Relaxed structures from a DFT study of perovskite CaTiO3 with 1 La for Ca and 1 N for O in 8 formula units; lowest arrangement found, stress-free

They can include metastable forms, forms that only their symmetry keeps from distorting, and reference structures, such as a clean host or a free molecule. Many lattices were held, and may come from another functional. Learned potentials proposed many of the starting structures, and made any amorphous part.

A crystal, started in the perovskite structure (7 Ca, 1 La, 1 N, 23 O and 8 Ti atoms), loosely relaxed in PBEsol with the lattice free:
40
Lattice="7.6792 -0.0002 -0.0537 -0.0002 7.6225 0.0003 -0.0537 0.0003 7.6405" pbc="T T T"
O 1.636 1.591 0.025
O 6.022 2.289 -0.032
O 1.596 6.12 -0.004
Ca 3.629 0.082 0.053
Ca 7.534 0.079 0.089
O 5.494 0.045 1.438
O 3.797 2.259 1.577
O 3.787 5.443 1.555
O 1.508 3.854 1.66
Ti 1.927 1.941 1.872
Ti 5.721 1.921 1.859
Ti 1.956 5.786 1.881
Ti 5.739 5.802 1.875
O 7.619 6.065 2.149
O 2.274 0.037 2.164
O 7.631 1.648 2.164
O 5.908 3.863 2.193
Ca 3.923 3.846 3.592
O 5.412 1.65 3.743
La 0.097 3.843 3.732
O 5.411 6.075 3.749
O 2.168 2.297 3.798
O 2.147 5.412 3.801
Ca 7.467 0.052 3.929
Ca 3.701 0.087 4.042
O 1.698 0.021 5.325
N 7.629 2.172 5.428
O 5.382 3.873 5.392
O 7.624 5.513 5.403
Ti 1.828 1.935 5.721
Ti 5.755 1.969 5.695
Ti 5.694 5.778 5.729
Ti 1.895 5.77 5.753
O 5.995 0.019 5.907
O 3.784 1.666 6.013
O 3.778 6.038 6.013
O 2.052 3.877 6.104
Ca 3.979 3.815 7.451
Ca 0.049 3.851 7.46
O 5.977 5.429 7.58

A crystal, started in the perovskite structure (7 Ca, 1 La, 1 N, 23 O and 8 Ti atoms), relaxed in PBEsol with the lattice free:
40
Lattice="7.6415 -0.0018 -0.0567 -0.0017 7.6184 0.0021 -0.0568 0.0021 7.6866" pbc="T T T"
O 5.429 2.215 -0.013
O 5.438 5.416 -0.023
Ca 3.651 3.844 0.146
Ca 7.449 3.822 0.072
O 1.671 3.8 1.533
O 7.62 6.05 1.55
O 0 1.582 1.619
O 5.378 0.011 1.714
Ti 1.85 1.917 1.908
Ti 5.692 1.936 1.867
Ti 5.731 5.681 1.899
Ti 1.855 5.678 1.971
O 2.192 0.034 2.149
O 6.135 3.811 2.121
O 3.83 2.23 2.191
O 3.846 5.407 2.167
Ca 0.121 7.607 3.636
Ca 3.943 7.585 3.685
O 6.029 1.606 3.824
O 1.581 2.202 3.817
N 1.605 5.469 3.818
O 6.028 6.019 3.819
Ca 3.584 3.823 3.921
Ca 7.487 3.816 3.998
O 5.445 3.812 5.362
O 3.797 1.557 5.451
O 3.816 6.068 5.474
O 1.503 0.032 5.576
Ti 1.822 1.943 5.735
Ti 5.687 1.889 5.667
Ti 1.821 5.695 5.666
Ti 5.694 5.692 5.699
O 2.28 3.799 5.923
O 7.585 5.374 6.02
O 5.942 0.013 6.122
O -0.04 2.267 6.061
La 3.821 7.591 7.531
Ca 0.154 7.588 7.568
O 2.142 1.681 7.654
O 2.149 5.973 7.655

A crystal, started in the perovskite structure (7 Ca, 1 La, 1 N, 23 O and 8 Ti atoms), relaxed in r2SCAN+rVV10 with the lattice free:
40
Lattice="7.6537 -0.0023 -0.0475 -0.0023 7.6355 0.0013 -0.0476 0.0013 7.6937" pbc="T T T"
O 5.444 2.218 -0.016
O 5.452 5.431 -0.025
Ca 7.477 3.832 0.077
Ca 3.665 3.852 0.143
O 0 1.595 1.621
O 1.678 3.806 1.551
O 7.632 6.049 1.559
O 5.405 0.011 1.72
Ti 1.856 1.926 1.917
Ti 5.713 1.938 1.888
Ti 5.749 5.696 1.918
Ti 1.86 5.691 1.982
O 2.19 0.034 2.145
O 6.133 3.819 2.126
O 3.838 2.222 2.187
O 3.855 5.43 2.162
Ca 0.115 7.631 3.657
Ca 3.946 7.605 3.7
O 6.037 1.622 3.829
O 1.589 2.194 3.82
N 1.613 5.485 3.822
O 6.035 6.024 3.823
Ca 3.612 3.828 3.923
Ca 7.505 3.818 4.004
O 5.462 3.821 5.376
O 3.808 1.573 5.458
O 3.828 6.071 5.483
O 1.522 0.032 5.587
Ti 1.837 1.947 5.745
Ti 5.704 1.898 5.697
Ti 1.834 5.707 5.669
Ti 5.71 5.699 5.723
O 2.278 3.805 5.929
O 7.602 5.393 6.027
O 5.959 0.014 6.114
O -0.034 2.266 6.058
Ca 0.151 7.603 7.579
La 3.825 7.603 7.558
O 2.145 1.693 7.662
O 2.15 5.972 7.663

A crystal, started in the perovskite structure (7 Ca, 1 La, 1 N, 23 O and 8 Ti atoms), relaxed in LDA with the lattice free:
40
Lattice="7.5665 -0.002 -0.0608 -0.002 7.5461 0.001 -0.0609 0.001 7.6132" pbc="T T T"
O 5.366 2.2 -0.032
O 5.374 5.354 -0.032
Ca 7.372 3.784 0.074
Ca 3.617 3.805 0.157
O 1.648 3.762 1.501
O 7.54 5.999 1.516
O -0.01 1.557 1.59
O 5.32 0.007 1.695
Ti 1.847 1.906 1.894
Ti 5.665 1.911 1.878
Ti 5.687 5.633 1.886
Ti 1.844 5.625 1.951
O 2.173 0.031 2.137
O 6.082 3.772 2.098
O 3.801 5.347 2.143
O 3.783 2.213 2.159
Ca 0.128 7.539 3.593
Ca 3.926 7.516 3.648
O 5.965 1.583 3.773
O 1.547 2.191 3.774
N 1.566 5.4 3.776
O 5.972 5.967 3.774
Ca 3.544 3.787 3.882
Ca 7.4 3.779 3.975
O 5.377 3.773 5.289
O 3.744 1.534 5.383
O 3.767 6.015 5.408
O 1.468 0.028 5.511
Ti 5.634 1.891 5.648
Ti 1.807 5.642 5.609
Ti 1.819 1.923 5.675
Ti 5.64 5.642 5.656
O 7.515 2.253 5.94
O 2.265 3.761 5.869
O 7.502 5.307 5.962
O 5.882 0.009 6.06
Ca 0.162 7.52 7.487
La 3.782 7.52 7.461
O 2.104 1.655 7.574
O 2.113 5.919 7.577
